Relaxed surfaces of Ge3Sr6N4 (Ccce)

Miller indices refer to the conventional cell with roughly a = 23.9 Å, b = 7.1 Å, c = 7.0 Å. A slab's termination, or an adsorbate's site, needn't be the most stable one. Unless it was free, the lattice is the bulk crystal's, which may come from another functional.

A (100) slab (6 Ge, 8 N and 12 Sr atoms), relaxed in PBEsol:
26
Lattice="7.0145 0 0 0 7.0149 0 0 0 24.5705" pbc="T T F"
Ge 0 0 7.682
Ge 3.507 3.507 7.682
Sr 3.507 0 7.924
Sr 0 3.507 7.924
N 5.973 1.043 8.829
N 2.466 2.464 8.829
N 4.549 4.551 8.829
N 1.042 5.972 8.829
Sr 1.177 1.179 10.419
Sr 4.685 2.328 10.419
Sr 2.33 4.686 10.419
Sr 5.837 5.836 10.419
Ge 3.507 0 12.285
Ge 0 3.507 12.285
Sr 5.837 1.179 14.151
Sr 2.33 2.328 14.151
Sr 4.685 4.686 14.151
Sr 1.177 5.836 14.151
N 1.042 1.043 15.741
N 4.549 2.464 15.741
N 2.466 4.551 15.741
N 5.973 5.972 15.741
Sr 3.507 0 16.647
Sr 0 3.507 16.647
Ge 0 0 16.889
Ge 3.507 3.507 16.889
